Relaxed structures: P213 CoSi(111) on Fm-3m Na2Se(111)

4 cells of CoSi(111) on 7 of Na2Se(111), with [10-1] along [2-31]; the film is strained by +1.8% and +1.8% in the plane and −1.1% along its normal. The learned potential PET-MAD placed the film on the substrate, for up to three pairs of terminations. DFT then relaxed up to 6 Å on each side of the interface, with the rest of the substrate held and the rest of the film rigid, and the same atoms of each slab alone.

The interface (80 Co, 70 Na, 35 Se and 80 Si atoms), relaxed in r2SCAN+rVV10:
265
Lattice="-2.3814 12.374 0 -9.5255 -8.2494 0 0 0 44.8" pbc="T T F"
Na -9.521 -2.748 7.129
Na -4.759 -2.748 7.129
Na -7.14 1.377 7.129
Na -2.377 1.377 7.129
Na -9.521 5.501 7.129
Na -4.759 5.501 7.129
Na -2.377 9.626 7.129
Se -9.519 -5.498 8
Se -7.138 -1.374 8
Se -2.375 -1.374 8
Se -9.519 2.751 8
Se -4.756 2.751 8
Se -7.138 6.876 8
Se -2.375 6.876 8
Na -7.134 -4.118 9.022
Na -9.516 0.006 9.022
Na -4.753 0.006 9.022
Na -11.897 4.131 9.022
Na -7.134 4.131 9.022
Na -2.372 4.131 9.022
Na -4.753 8.256 9.022
Na -9.531 -5.502 10.948
Na -7.149 -1.378 10.948
Na -2.387 -1.378 10.948
Na -9.531 2.747 10.948
Na -4.768 2.747 10.948
Na -7.149 6.872 10.948
Na -2.387 6.872 10.948
Se -7.144 -4.125 11.924
Se -9.526 0 11.924
Se -4.763 0 11.924
Se 0 0 11.924
Se -7.144 4.125 11.924
Se -2.381 4.125 11.924
Se -4.763 8.249 11.924
Na -9.525 -2.75 12.896
Na -4.763 -2.75 12.896
Na -7.144 1.375 12.896
Na -2.381 1.375 12.896
Na -9.526 5.5 12.896
Na -4.763 5.5 12.896
Na -2.381 9.624 12.896
Na -7.144 -4.125 14.84
Na -9.526 0 14.84
Na -4.763 0 14.84
Na 0 0 14.84
Na -7.144 4.125 14.84
Na -2.381 4.125 14.84
Na -4.763 8.249 14.84
Se -9.525 -2.75 15.812
Se -4.763 -2.75 15.812
Se -7.144 1.375 15.812
Se -2.381 1.375 15.812
Se -9.526 5.5 15.812
Se -4.763 5.5 15.812
Se -2.381 9.624 15.812
Na -9.526 -5.5 16.785
Na -7.144 -1.375 16.785
Na -2.381 -1.375 16.785
Na -9.526 2.75 16.785
Na -4.763 2.75 16.785
Na -7.144 6.875 16.785
Na -2.381 6.875 16.785
Na -9.525 -2.75 18.729
Na -4.763 -2.75 18.729
Na -7.144 1.375 18.729
Na -2.381 1.375 18.729
Na -9.526 5.5 18.729
Na -4.763 5.5 18.729
Na -2.381 9.624 18.729
Se -9.526 -5.5 19.701
Se -7.144 -1.375 19.701
Se -2.381 -1.375 19.701
Se -9.526 2.75 19.701
Se -4.763 2.75 19.701
Se -7.144 6.875 19.701
Se -2.381 6.875 19.701
Na -4.761 8.249 20.524
Na -7.148 -4.107 20.63
Na -9.556 -0.034 20.587
Na -4.719 -0.008 20.588
Na -11.891 4.12 20.63
Na -2.394 4.115 20.631
Na -7.159 4.167 20.585
Na -9.526 -5.497 22.536
Na -7.13 -1.287 22.507
Na -9.46 2.697 22.506
Na -4.844 2.723 22.507
Na -2.273 -1.479 22.833
Na -2.53 6.837 22.845
Na -7.106 7.024 22.828
Se -9.51 -0.137 23.393
Se -4.649 0.088 23.395
Se -7.275 4.182 23.39
Se -7.247 -3.969 23.486
Se -2.463 3.962 23.488
Se -11.723 4.141 23.486
Na -9.682 -2.844 23.875
Na -2.219 1.291 23.876
Na -9.531 5.687 23.877
Na -5.041 -2.386 24.312
Na -7.145 1.378 24.275
Na -4.941 5.081 24.313
Se -4.766 8.253 24.254
Na -1.93 9.687 24.313
Co -8.02 -3.608 26.095
Co -2.391 3.116 26.095
Co -11.028 4.628 26.095
Co -9.703 -1.395 26.181
Co -3.466 0.551 26.181
Co -8.271 4.981 26.183
Co -7.118 -1.133 26.283
Co -9.335 2.61 26.282
Co -4.986 2.659 26.282
Co -4.521 6.806 26.256
Co -6.14 8.765 26.256
Co -3.634 9.187 26.256
Si -7.365 -5.728 26.671
Si -10.409 -3.506 26.67
Si -2.621 -1.487 26.698
Si -1.285 0.996 26.671
Si -6.928 6.731 26.698
Si -2.365 7.142 26.698
Si -5.958 -3.215 26.793
Si -8.539 0.54 26.785
Si -5.724 0.593 26.786
Si -7.177 3.004 26.785
Si -3.761 4.706 26.793
Si -2.195 10.897 26.793
Co -9.528 -5.495 27.439
Co -4.771 -1.386 27.503
Co -10.73 0.705 27.503
Co -5.94 4.819 27.503
Si -8.349 -2.12 27.779
Si -3.514 2.088 27.779
Si -9.576 4.17 27.78
Si -4.765 8.254 27.902
Co -9.469 -7.964 28.523
Co -7.42 -4.209 28.523
Co -10.624 -1.789 28.545
Co -2.664 -0.049 28.545
Co -2.17 3.937 28.523
Co -8.151 5.976 28.547
Co -4.672 -3.855 28.595
Co -6.951 -0.196 28.607
Co -8.61 1.998 28.606
Co -5.88 2.337 28.606
Co -3.851 6.14 28.594
Co -3.392 10.102 28.595
Si -8.116 -6.238 29.273
Si -9.591 -3.901 29.273
Si -6.118 -2.233 29.301
Si -3.343 -2.1 29.309
Si -9.294 -0.058 29.302
Si -4.829 0.239 29.302
Si -1.352 1.902 29.273
Si -10.79 2.295 29.301
Si -7.318 3.957 29.302
Si -4.532 4.077 29.301
Si -6.035 6.413 29.309
Si -2.537 8.074 29.309
Co -8.329 -2.066 30.023
Co -3.572 2.078 30.023
Co -9.539 4.126 30.024
Co -4.766 8.254 30.091
Si -5.966 -4.82 30.225
Si -1.199 -0.667 30.225
Si -2.368 5.502 30.225
Si -7.147 1.38 30.25
Co -9.373 -7.077 31.036
Co -8.236 -4.569 31.036
Co -1.451 3.41 31.036
Co -4.616 -2.954 31.06
Co -10.562 -0.896 31.053
Co -6.215 -0.714 31.064
Co -3.468 -0.44 31.053
Co -9.425 1.619 31.064
Co -5.8 3.233 31.064
Co -7.41 5.475 31.054
Co -4.659 5.738 31.059
Co -2.64 9.603 31.059
Si -9.685 -2.922 31.807
Si -6.917 -2.792 31.807
Si -8.412 -0.459 31.806
Si -4.922 1.203 31.807
Si -2.154 1.333 31.807
Si -10.876 3.265 31.807
Si -8.108 3.395 31.807
Si -3.649 3.666 31.806
Si -9.602 5.728 31.806
Si -6.113 7.39 31.807
Si -3.345 7.52 31.807
Si -4.839 9.853 31.806
Co -5.956 -4.807 32.511
Co -1.194 -0.682 32.511
Co -7.147 1.38 32.511
Co -2.384 5.505 32.511
Si -9.528 -5.495 32.737
Si -4.765 -1.37 32.737
Si -10.719 0.692 32.737
Si -5.956 4.817 32.737
Co -8.177 -3.641 33.535
Co -9.791 -1.407 33.535
Co -7.048 -1.126 33.535
Co -3.414 0.484 33.535
Co -9.368 2.546 33.535
Co -5.028 2.718 33.535
Co -2.285 2.999 33.535
Co -10.982 4.78 33.535
Co -8.238 5.061 33.535
Co -4.605 6.671 33.535
Co -6.219 8.905 33.535
Co -3.476 9.186 33.535
Si -7.307 -5.677 34.289
Si -6.035 -3.201 34.29
Si -2.545 -1.552 34.289
Si -8.498 0.51 34.289
Si -5.72 0.645 34.29
Si -1.272 0.923 34.29
Si -7.225 2.986 34.29
Si -3.735 4.635 34.289
Si -0.958 4.77 34.29
Si -6.911 6.832 34.29
Si -2.463 7.11 34.29
Si -2.148 10.957 34.29
Co -9.528 -5.495 35.01
Co -4.765 -1.37 35.01
Co -10.719 0.693 35.01
Co -5.956 4.817 35.01
Si -8.337 -2.057 35.182
Si -3.574 2.067 35.182
Si -9.527 4.13 35.182
Si -4.765 8.255 35.182
Co -9.5 -7.97 36.053
Co -7.398 -4.231 36.053
Co -4.738 -3.845 36.053
Co -10.691 -1.783 36.053
Co -6.925 -0.153 36.056
Co -2.635 -0.107 36.053
Co -8.589 1.956 36.053
Co -5.928 2.342 36.053
Co -2.162 3.971 36.056
Co -8.116 6.034 36.056
Co -3.826 6.08 36.053
Co -3.353 10.158 36.056
Si -8.061 -6.288 36.801
Si -9.575 -3.825 36.801
Si -6.184 -2.241 36.806
Si -3.298 -2.163 36.801
Si -9.251 -0.101 36.801
Si -4.812 0.3 36.801
Si -1.421 1.884 36.806
Si -10.765 2.363 36.801
Si -7.375 3.946 36.806
Si -4.489 4.024 36.801
Si -6.003 6.487 36.801
Si -2.612 8.071 36.806
Co -8.338 -2.057 37.295
Co -3.575 2.068 37.295
Co -9.528 4.13 37.295
Co -4.765 8.255 37.295
Si -5.959 -4.801 37.774
Si -1.197 -0.676 37.774
Si -7.15 1.386 37.774
Si -2.387 5.511 37.774

The strained slab of P213 CoSi(111) alone (80 Co and 80 Si atoms), relaxed in r2SCAN+rVV10:
160
Lattice="-2.3814 12.374 0 -9.5255 -8.2494 0 0 0 25.6" pbc="T T F"
Co -8.145 -3.535 7.025
Co -9.713 -1.484 7.025
Co -7.153 -1.152 7.025
Co -3.383 0.59 7.025
Co -4.95 2.64 7.025
Co -9.336 2.652 7.025
Co -2.39 2.973 7.025
Co -10.903 4.703 7.025
Co -8.344 5.035 7.025
Co -4.573 6.777 7.025
Co -6.141 8.827 7.025
Co -3.581 9.16 7.025
Si -7.359 -5.637 7.431
Si -5.973 -3.178 7.431
Si -2.597 -1.512 7.431
Si -8.55 0.55 7.431
Si -5.727 0.58 7.431
Si -1.21 0.947 7.431
Si -7.163 3.009 7.431
Si -3.787 4.675 7.431
Si -0.964 4.705 7.431
Si -6.918 6.767 7.431
Si -2.401 7.134 7.431
Si -2.155 10.892 7.431
Co -9.529 -5.494 8.258
Co -4.766 -1.37 8.258
Co -10.719 0.693 8.258
Co -5.956 4.817 8.258
Si -8.337 -2.057 8.623
Si -3.574 2.067 8.623
Si -9.528 4.13 8.623
Si -4.765 8.255 8.623
Co -9.475 -7.969 9.344
Co -7.413 -4.212 9.343
Co -4.713 -3.844 9.344
Co -10.666 -1.782 9.344
Co -6.934 -0.179 9.343
Co -2.65 -0.088 9.343
Co -8.603 1.975 9.343
Co -5.903 2.343 9.344
Co -2.171 3.945 9.343
Co -8.125 6.008 9.343
Co -3.841 6.099 9.343
Co -3.362 10.133 9.343
Si -8.112 -6.241 10.065
Si -9.59 -3.895 10.065
Si -6.12 -2.223 10.065
Si -3.35 -2.117 10.065
Si -9.303 -0.054 10.065
Si -4.827 0.23 10.065
Si -1.357 1.902 10.065
Si -10.781 2.292 10.065
Si -7.31 3.964 10.065
Si -4.54 4.07 10.065
Si -6.018 6.417 10.065
Si -2.548 8.089 10.065
Co -8.337 -2.057 10.832
Co -3.575 2.067 10.832
Co -9.528 4.13 10.832
Co -4.765 8.254 10.832
Si -5.956 -4.807 11.011
Si -1.194 -0.682 11.011
Si -7.147 1.38 11.011
Si -2.384 5.505 11.011
Co -9.373 -7.078 11.835
Co -8.235 -4.568 11.834
Co -4.61 -2.953 11.835
Co -10.563 -0.891 11.835
Co -6.215 -0.713 11.834
Co -3.472 -0.443 11.834
Co -9.425 1.619 11.834
Co -5.8 3.234 11.835
Co -1.452 3.411 11.834
Co -7.406 5.474 11.834
Co -4.663 5.744 11.834
Co -2.643 9.598 11.834
Si -9.685 -2.922 12.587
Si -6.917 -2.792 12.587
Si -8.412 -0.459 12.586
Si -4.922 1.203 12.587
Si -2.154 1.333 12.587
Si -10.876 3.265 12.587
Si -8.108 3.395 12.587
Si -3.649 3.666 12.586
Si -9.602 5.728 12.586
Si -6.113 7.39 12.587
Si -3.345 7.52 12.587
Si -4.84 9.853 12.586
Co -5.956 -4.807 13.291
Co -1.194 -0.682 13.291
Co -7.147 1.38 13.291
Co -2.384 5.505 13.291
Si -9.528 -5.495 13.517
Si -4.766 -1.37 13.517
Si -10.719 0.692 13.517
Si -5.956 4.817 13.517
Co -8.177 -3.641 14.315
Co -9.791 -1.407 14.316
Co -7.048 -1.125 14.316
Co -3.415 0.484 14.315
Co -9.368 2.546 14.315
Co -5.028 2.718 14.316
Co -2.285 2.999 14.316
Co -10.982 4.78 14.316
Co -8.239 5.062 14.316
Co -4.605 6.671 14.315
Co -6.219 8.905 14.316
Co -3.476 9.186 14.316
Si -7.307 -5.676 15.069
Si -6.035 -3.201 15.07
Si -2.545 -1.552 15.069
Si -8.498 0.511 15.069
Si -5.721 0.646 15.07
Si -1.272 0.924 15.07
Si -7.226 2.986 15.07
Si -3.735 4.635 15.069
Si -0.958 4.77 15.07
Si -6.911 6.833 15.07
Si -2.463 7.111 15.07
Si -2.148 10.957 15.07
Co -9.528 -5.494 15.79
Co -4.765 -1.37 15.79
Co -10.719 0.693 15.79
Co -5.956 4.817 15.79
Si -8.337 -2.057 15.963
Si -3.574 2.068 15.963
Si -9.528 4.13 15.963
Si -4.765 8.255 15.963
Co -9.5 -7.97 16.834
Co -7.398 -4.231 16.833
Co -4.738 -3.845 16.834
Co -10.691 -1.782 16.834
Co -6.925 -0.153 16.836
Co -2.635 -0.106 16.833
Co -8.589 1.956 16.833
Co -5.928 2.342 16.834
Co -2.162 3.972 16.836
Co -8.116 6.034 16.836
Co -3.826 6.081 16.833
Co -3.353 10.159 16.836
Si -8.061 -6.287 17.582
Si -9.575 -3.824 17.582
Si -6.184 -2.241 17.587
Si -3.298 -2.163 17.582
Si -9.252 -0.101 17.582
Si -4.812 0.3 17.582
Si -1.422 1.884 17.587
Si -10.766 2.363 17.582
Si -7.375 3.946 17.587
Si -4.489 4.024 17.582
Si -6.003 6.487 17.582
Si -2.612 8.071 17.587
Co -8.338 -2.056 18.075
Co -3.575 2.068 18.075
Co -9.528 4.131 18.075
Co -4.766 8.255 18.075
Si -5.959 -4.801 18.555
Si -1.197 -0.676 18.555
Si -7.15 1.386 18.555
Si -2.387 5.511 18.555

The interface (80 Co, 70 Na, 35 Se and 80 Si atoms), relaxed in r2SCAN+rVV10:
265
Lattice="-2.3814 12.374 0 -9.5255 -8.2494 0 0 0 44.8" pbc="T T F"
Na -9.521 -2.748 6.542
Na -4.759 -2.748 6.542
Na -7.14 1.377 6.542
Na -2.377 1.377 6.542
Na -9.521 5.501 6.542
Na -4.759 5.501 6.542
Na -2.377 9.626 6.542
Se -9.519 -5.498 7.414
Se -7.138 -1.374 7.414
Se -2.375 -1.374 7.414
Se -9.519 2.751 7.414
Se -4.756 2.751 7.414
Se -7.138 6.876 7.414
Se -2.375 6.876 7.414
Na -7.134 -4.118 8.436
Na -9.516 0.006 8.436
Na -4.753 0.006 8.436
Na -11.897 4.131 8.436
Na -7.134 4.131 8.436
Na -2.372 4.131 8.436
Na -4.753 8.256 8.436
Na -9.531 -5.502 10.362
Na -7.149 -1.378 10.362
Na -2.387 -1.378 10.362
Na -9.531 2.747 10.362
Na -4.768 2.747 10.362
Na -7.149 6.872 10.362
Na -2.387 6.872 10.362
Se -7.144 -4.125 11.337
Se -9.526 0 11.337
Se -4.763 0 11.337
Se 0 0 11.337
Se -7.144 4.125 11.337
Se -2.381 4.125 11.337
Se -4.763 8.249 11.337
Na -9.525 -2.75 12.309
Na -4.763 -2.75 12.309
Na -7.144 1.375 12.309
Na -2.381 1.375 12.309
Na -9.526 5.5 12.309
Na -4.763 5.5 12.309
Na -2.381 9.624 12.309
Na -7.144 -4.125 14.254
Na -9.526 0 14.254
Na -4.763 0 14.254
Na 0 0 14.254
Na -7.144 4.125 14.254
Na -2.381 4.125 14.254
Na -4.763 8.249 14.254
Se -9.525 -2.75 15.226
Se -4.763 -2.75 15.226
Se -7.144 1.375 15.226
Se -2.381 1.375 15.226
Se -9.526 5.5 15.226
Se -4.763 5.5 15.226
Se -2.381 9.624 15.226
Na -9.526 -5.5 16.198
Na -7.144 -1.375 16.198
Na -2.381 -1.375 16.198
Na -9.526 2.75 16.198
Na -4.763 2.75 16.198
Na -7.144 6.875 16.198
Na -2.381 6.875 16.198
Na -9.525 -2.75 18.142
Na -4.763 -2.75 18.142
Na -7.144 1.375 18.142
Na -2.381 1.375 18.142
Na -9.526 5.5 18.142
Na -4.763 5.5 18.142
Na -2.381 9.624 18.142
Se -9.526 -5.5 19.114
Se -7.144 -1.375 19.114
Se -2.381 -1.375 19.114
Se -9.526 2.75 19.114
Se -4.763 2.75 19.114
Se -7.144 6.875 19.114
Se -2.381 6.875 19.114
Na -9.521 -8.245 20.023
Na -7.071 4.159 19.971
Na -2.448 4.169 19.964
Na -4.77 8.169 19.973
Na -7.032 -4.16 20.174
Na -9.601 -0.089 20.173
Na -4.797 0.112 20.177
Na -9.436 -5.604 21.947
Na -2.326 -1.216 21.92
Na -9.679 2.701 21.927
Na -7.134 -1.392 21.982
Se -11.901 4.12 22.92
Se -7.279 -4.142 23.015
Se -4.679 -0.16 23.017
Se -9.429 0.121 23.013
Na -4.347 2.4 24.017
Na -7.579 6.667 23.983
Na -2.286 7.335 23.961
Na -5.151 -2.588 24.337
Na -9.118 -2.498 24.36
Na -7.097 0.897 24.356
Se -6.955 3.844 24.63
Se -2.191 4.337 24.625
Se -5.02 8.216 24.631
Na -8.522 -6.219 24.79
Na -2.254 -0.242 24.801
Na -10.612 2.251 24.783
Na -4.716 5.467 25.176
Si -7.087 -1.411 26.349
Si -2.284 2.549 26.267
Si -8.451 4.825 26.264
Si -3.401 9.012 26.267
Co -6.322 3.544 27.074
Co -2.241 5.02 27.073
Co -5.559 7.818 27.074
Co -5.179 -2.652 27.233
Co -9.117 -2.447 27.234
Co -6.969 0.861 27.235
Co -0.438 1.477 27.212
Co -4.288 1.635 27.16
Co -10.294 3.755 27.211
Co -8.231 7.01 27.161
Co -1.605 7.734 27.16
Co -3.395 11.148 27.211
Si -9.868 -4.554 27.695
Si -7.246 -3.634 27.668
Si -2.98 -2.251 27.698
Si -5.086 -0.441 27.669
Si -8.933 -0.166 27.668
Si -8.42 2.564 27.695
Si -4.154 3.916 27.717
Si -6.322 5.754 27.72
Si -3.648 6.711 27.717
Si -7.792 -6.347 27.777
Si -2.464 0.447 27.779
Si -11.013 1.66 27.776
Co -7.09 -1.414 28.617
Co -2.313 2.711 28.567
Co -8.288 4.762 28.563
Co -3.523 8.908 28.567
Si -5.858 2.063 28.748
Si -1.189 6.162 28.748
Si -7.077 8.158 28.747
Si -11.853 4.084 28.807
Co -5.824 4.333 29.527
Co -3.174 5.058 29.526
Co -5.127 6.989 29.526
Co -9.413 -5.958 29.571
Co -6.753 -5.268 29.576
Co -8.684 -3.314 29.561
Co -4.646 -1.845 29.563
Co -1.992 -1.155 29.571
Co -10.595 0.222 29.575
Co -3.92 0.804 29.576
Co -7.937 0.919 29.561
Co -9.862 2.871 29.57
Si -6.552 -2.953 30.306
Si -8.69 -1.109 30.306
Si -6.025 -0.179 30.305
Si -1.796 1.191 30.312
Si -3.903 3.017 30.301
Si -7.734 3.243 30.302
Si -1.274 3.949 30.302
Si -9.862 5.074 30.311
Si -7.227 5.985 30.3
Si -2.994 7.379 30.301
Si -5.116 9.189 30.303
Si -2.465 10.117 30.312
Co -10.665 -2.096 31.009
Co -5.891 2.024 31.009
Co -11.852 4.086 31.034
Co -7.092 8.204 31.008
Si -8.281 -4.845 31.231
Si -3.522 -0.731 31.232
Si -9.464 1.334 31.231
Si -4.707 5.46 31.212
Co -8.192 -2.563 32.057
Co -5.544 -1.795 32.057
Co -7.532 0.115 32.057
Co -3.429 1.562 32.057
Co -0.781 2.33 32.057
Co -9.383 3.624 32.057
Co -2.769 4.239 32.057
Co -6.734 4.392 32.057
Co -8.722 6.302 32.057
Co -4.62 7.749 32.057
Co -1.971 8.517 32.057
Co -3.96 10.427 32.057
Si -8.422 -7.078 32.809
Si -6.279 -3.863 32.808
Si -10.137 -3.613 32.809
Si -3.659 -2.954 32.809
Si -9.613 -0.891 32.809
Si -1.516 0.262 32.808
Si -5.374 0.512 32.809
Si -7.47 2.324 32.808
Si -11.328 2.574 32.809
Si -4.85 3.233 32.809
Si -2.707 6.449 32.808
Si -6.565 6.699 32.809
Co -8.28 -4.852 33.492
Co -3.517 -0.727 33.492
Co -9.471 1.335 33.492
Co -4.708 5.46 33.492
Si -7.089 -1.414 33.742
Si -2.326 2.71 33.742
Si -8.28 4.773 33.742
Si -3.517 8.897 33.742
Co -5.148 -2.635 34.525
Co -9.117 -2.483 34.525
Co -7.001 0.878 34.524
Co -0.385 1.489 34.525
Co -4.354 1.642 34.525
Co -6.339 3.552 34.525
Co -10.308 3.704 34.525
Co -2.238 5.002 34.524
Co -8.191 7.065 34.524
Co -1.576 7.676 34.525
Co -5.545 7.829 34.525
Co -3.429 11.189 34.524
Si -7.765 -6.355 35.314
Si -9.842 -4.545 35.313
Si -7.235 -3.652 35.314
Si -3.002 -2.231 35.314
Si -5.079 -0.42 35.313
Si -8.955 -0.168 35.314
Si -2.472 0.473 35.314
Si -11.033 1.642 35.313
Si -8.425 2.535 35.314
Si -4.192 3.956 35.314
Si -6.27 5.767 35.313
Si -3.663 6.66 35.314
Co -7.089 -1.414 35.992
Co -2.326 2.711 35.992
Co -8.279 4.774 35.992
Co -3.517 8.898 35.992
Si -10.662 -2.102 36.187
Si -5.9 2.022 36.187
Si -11.853 4.085 36.187
Si -7.09 8.209 36.187
Co -9.425 -5.966 37.011
Co -6.744 -5.286 37.011
Co -8.675 -3.304 37.01
Co -4.663 -1.842 37.011
Co -1.981 -1.161 37.011
Co -10.616 0.221 37.011
Co -3.912 0.821 37.01
Co -7.934 0.901 37.011
Co -9.866 2.883 37.01
Co -5.853 4.345 37.011
Co -3.172 5.026 37.011
Co -5.103 7.008 37.01
Si -6.546 -3.026 37.782
Si -8.761 -1.078 37.785
Si -5.966 -0.138 37.787
Si -1.784 1.099 37.782
Si -3.998 3.047 37.785
Si -7.737 3.161 37.782
Si -1.203 3.986 37.787
Si -9.951 5.109 37.785
Si -7.156 6.049 37.787
Si -2.974 7.286 37.782
Si -5.189 9.234 37.785
Si -2.394 10.174 37.787
Co -10.662 -2.102 38.303
Co -5.899 2.023 38.303
Co -11.853 4.085 38.303
Co -7.09 8.21 38.303

The strained slab of P213 CoSi(111) alone (80 Co and 80 Si atoms), relaxed in r2SCAN+rVV10:
160
Lattice="-2.3814 12.374 0 -9.5255 -8.2494 0 0 0 25.6" pbc="T T F"
Si -7.084 -1.419 6.788
Si -2.321 2.706 6.788
Si -8.275 4.768 6.788
Si -3.512 8.893 6.788
Co -5.163 -2.662 7.641
Co -9.124 -2.458 7.639
Co -6.966 0.869 7.64
Co -0.4 1.462 7.641
Co -4.361 1.667 7.639
Co -6.354 3.525 7.641
Co -10.315 3.729 7.639
Co -2.204 4.994 7.64
Co -8.157 7.056 7.64
Co -1.591 7.649 7.641
Co -5.552 7.854 7.639
Co -3.394 11.181 7.64
Si -7.73 -6.363 8.141
Si -9.854 -4.572 8.142
Si -7.242 -3.629 8.142
Si -2.968 -2.238 8.141
Si -5.091 -0.447 8.142
Si -8.921 -0.176 8.141
Si -2.479 0.496 8.142
Si -11.044 1.615 8.142
Si -8.432 2.558 8.142
Si -4.158 3.949 8.141
Si -6.282 5.74 8.142
Si -3.67 6.683 8.142
Co -7.084 -1.417 9.062
Co -2.321 2.708 9.062
Co -8.275 4.77 9.062
Co -3.512 8.895 9.062
Si -10.656 -2.105 9.249
Si -5.893 2.02 9.249
Si -11.847 4.082 9.249
Si -7.084 8.207 9.249
Co -9.397 -5.974 10.014
Co -6.745 -5.266 10.014
Co -8.684 -3.323 10.014
Co -4.635 -1.849 10.014
Co -1.982 -1.141 10.014
Co -10.588 0.213 10.014
Co -3.921 0.801 10.014
Co -7.936 0.921 10.014
Co -9.875 2.864 10.014
Co -5.825 4.338 10.014
Co -3.173 5.045 10.014
Co -5.112 6.988 10.014
Si -6.556 -2.946 10.77
Si -8.672 -1.111 10.77
Si -6.025 -0.195 10.77
Si -1.793 1.179 10.77
Si -3.91 3.014 10.77
Si -7.747 3.241 10.77
Si -1.262 3.93 10.77
Si -9.863 5.076 10.77
Si -7.216 5.992 10.77
Si -2.984 7.365 10.77
Si -5.1 9.201 10.77
Si -2.453 10.117 10.77
Co -10.656 -2.105 11.481
Co -5.894 2.02 11.481
Co -11.847 4.082 11.481
Co -7.084 8.207 11.481
Si -8.275 -4.855 11.684
Si -3.512 -0.73 11.684
Si -9.466 1.332 11.684
Si -4.703 5.457 11.684
Co -8.187 -2.567 12.519
Co -5.539 -1.798 12.519
Co -7.527 0.111 12.519
Co -3.424 1.558 12.519
Co -0.776 2.326 12.519
Co -9.378 3.62 12.519
Co -2.764 4.236 12.519
Co -6.729 4.388 12.519
Co -8.717 6.298 12.519
Co -4.615 7.745 12.519
Co -1.966 8.513 12.519
Co -3.955 10.423 12.519
Si -8.417 -7.082 13.271
Si -6.274 -3.866 13.27
Si -10.132 -3.616 13.271
Si -3.655 -2.957 13.271
Si -9.608 -0.895 13.271
Si -1.511 0.259 13.27
Si -5.369 0.509 13.271
Si -7.465 2.321 13.27
Si -11.323 2.571 13.271
Si -4.845 3.23 13.271
Si -2.702 6.446 13.27
Si -6.56 6.696 13.271
Co -8.275 -4.855 13.955
Co -3.512 -0.731 13.955
Co -9.466 1.332 13.955
Co -4.703 5.456 13.955
Si -7.084 -1.418 14.204
Si -2.321 2.707 14.204
Si -8.275 4.769 14.204
Si -3.512 8.894 14.204
Co -5.143 -2.639 14.987
Co -9.112 -2.486 14.987
Co -6.996 0.874 14.987
Co -0.38 1.486 14.987
Co -4.35 1.639 14.987
Co -6.334 3.548 14.987
Co -10.303 3.701 14.987
Co -2.233 4.999 14.987
Co -8.187 7.061 14.987
Co -1.571 7.673 14.987
Co -5.54 7.826 14.987
Co -3.424 11.186 14.987
Si -7.76 -6.359 15.777
Si -9.837 -4.548 15.775
Si -7.23 -3.655 15.777
Si -2.997 -2.234 15.777
Si -5.074 -0.424 15.775
Si -8.95 -0.172 15.777
Si -2.467 0.469 15.777
Si -11.028 1.638 15.775
Si -8.421 2.532 15.777
Si -4.188 3.953 15.777
Si -6.265 5.763 15.775
Si -3.658 6.656 15.777
Co -7.084 -1.417 16.454
Co -2.321 2.708 16.454
Co -8.274 4.77 16.454
Co -3.512 8.895 16.454
Si -10.657 -2.106 16.65
Si -5.895 2.019 16.65
Si -11.848 4.081 16.65
Si -7.085 8.206 16.65
Co -9.421 -5.97 17.473
Co -6.739 -5.289 17.474
Co -8.67 -3.307 17.473
Co -4.658 -1.845 17.473
Co -1.976 -1.164 17.474
Co -10.611 0.217 17.473
Co -3.907 0.818 17.473
Co -7.929 0.898 17.474
Co -9.861 2.88 17.473
Co -5.848 4.342 17.473
Co -3.167 5.023 17.474
Co -5.098 7.005 17.473
Si -6.541 -3.03 18.244
Si -8.756 -1.081 18.247
Si -5.961 -0.142 18.25
Si -1.779 1.095 18.244
Si -3.993 3.043 18.247
Si -7.732 3.157 18.244
Si -1.198 3.983 18.25
Si -9.947 5.106 18.247
Si -7.152 6.045 18.25
Si -2.969 7.282 18.244
Si -5.184 9.23 18.247
Si -2.389 10.17 18.25
Co -10.657 -2.105 18.765
Co -5.894 2.019 18.765
Co -11.848 4.082 18.765
Co -7.085 8.206 18.765
